Relaxed surfaces of CoIr (I41/amd)

Miller indices refer to the conventional cell with roughly a = 3.7 Å, c = 7.4 Å. A slab's termination, or an adsorbate's site, needn't be the most stable one. Unless it was free, the lattice is the bulk crystal's, which may come from another functional.

A (112) slab (10 Co and 10 Ir atoms, net moment 22.2 μB), relaxed in r2SCAN:
20
Lattice="4.523 0 0 0 5.2324 0 0 0 22.8566" pbc="T T F"
Ir 1.483 0.027 7.192
Ir 3.745 1.281 7.192
Co 1.514 2.622 7.211
Co 3.775 3.918 7.211
Co 4.506 0 9.26
Co 2.244 1.308 9.26
Ir 4.506 2.615 9.295
Ir 2.244 3.926 9.295
Ir 3.01 0.003 11.428
Ir 0.748 1.305 11.428
Co 3.01 2.628 11.428
Co 0.748 3.913 11.428
Co 1.513 0 13.597
Co 3.775 1.308 13.597
Ir 1.513 2.615 13.562
Ir 3.775 3.926 13.562
Co 4.505 2.622 15.645
Co 2.244 3.918 15.645
Ir 0.013 0.027 15.665
Ir 2.275 1.281 15.665

A (213) slab (16 Co and 16 Ir atoms, net moment 35.6 μB), relaxed in r2SCAN:
32
Lattice="4.523 0 0 1.5133 8.1336 0 0 0 24.9601" pbc="T T F"
Co 2.298 1.365 7.321
Ir 4.515 2.635 7.607
Ir 2.248 3.828 7.896
Co 4.535 5.074 8.255
Co 2.258 6.304 8.586
Ir 4.469 7.561 8.862
Ir 0.699 0.667 9.123
Co 3.001 1.979 9.55
Co 0.753 3.228 9.915
Ir 3.018 4.508 10.272
Ir 5.276 5.75 10.61
Co 3.022 7.025 10.926
Co 3.737 0.136 11.241
Ir 1.459 1.386 11.61
Ir 3.73 2.643 11.968
Co 1.489 3.929 12.314
Co 3.766 5.191 12.646
Ir 1.524 6.477 12.992
Ir 3.795 7.735 13.35
Co 4.527 0.851 13.719
Co 2.233 2.096 14.034
Ir 4.501 3.371 14.35
Ir 2.236 4.613 14.688
Co 4.501 5.893 15.045
Co 2.253 7.142 15.41
Ir 3.042 0.32 15.837
Ir 0.786 1.559 16.098
Co 2.996 2.817 16.374
Co 5.243 4.047 16.705
Ir 3.006 5.293 17.065
Ir 5.263 6.485 17.354
Co 2.957 7.756 17.639

A (101) slab (8 Co and 8 Ir atoms, net moment 17 μB), relaxed in r2SCAN:
16
Lattice="3.6999 0 0 -1.8499 4.1274 0 0 0 26.7229" pbc="T T F"
Co 1.85 1.681 7.32
Ir 0 3.278 8.053
Ir 0 0.803 8.771
Co 1.85 2.495 9.637
Co 0 4.111 10.463
Ir 0 1.628 11.299
Ir 1.85 3.287 12.117
Co 1.85 0.814 12.959
Co 0 2.456 13.764
Ir 1.85 4.111 14.606
Ir 1.85 1.642 15.424
Co 0 3.287 16.26
Co 0 0.775 17.086
Ir 1.85 2.468 17.952
Ir 0 4.12 18.67
Co 0 1.59 19.403

A (111) slab (18 Co and 18 Ir atoms, net moment 39.7 μB), relaxed in r2SCAN:
36
Lattice="5.2324 0 0 -2.6162 7.8292 0 0 0 24.7998" pbc="T T F"
Co 2.626 7.746 7.255
Ir -0.009 7.751 7.276
Ir -1.288 5.631 7.834
Co 1.307 5.677 7.837
Ir -0.03 3.488 8.441
Co 2.595 3.512 8.424
Co 1.316 1.347 8.925
Ir 3.93 1.352 8.884
Co 0.001 6.947 9.621
Ir 2.614 6.97 9.649
Co -1.316 4.769 10.237
Ir 1.316 4.775 10.242
Ir 2.619 2.58 10.848
Co -0.003 2.6 10.856
Co 3.931 0.443 11.436
Ir 1.313 0.434 11.478
Ir 0.001 6.087 12.106
Co 2.612 6.099 12.112
Co 1.312 3.887 12.687
Ir 3.924 3.898 12.694
Ir -0.005 1.723 13.322
Co 2.61 1.713 13.364
Co -1.305 7.385 13.944
Ir 1.306 7.406 13.951
Co 0.008 5.216 14.563
Ir 2.608 5.211 14.558
Ir 1.31 3.016 15.151
Co 3.924 3.039 15.179
Co -0.008 0.809 15.875
Ir 2.61 0.805 15.915
Ir -1.278 6.497 16.359
Co 1.329 6.473 16.376
Co 2.617 4.309 16.963
Ir -0.02 4.354 16.966
Co 1.299 2.239 17.545
Ir 3.934 2.234 17.524
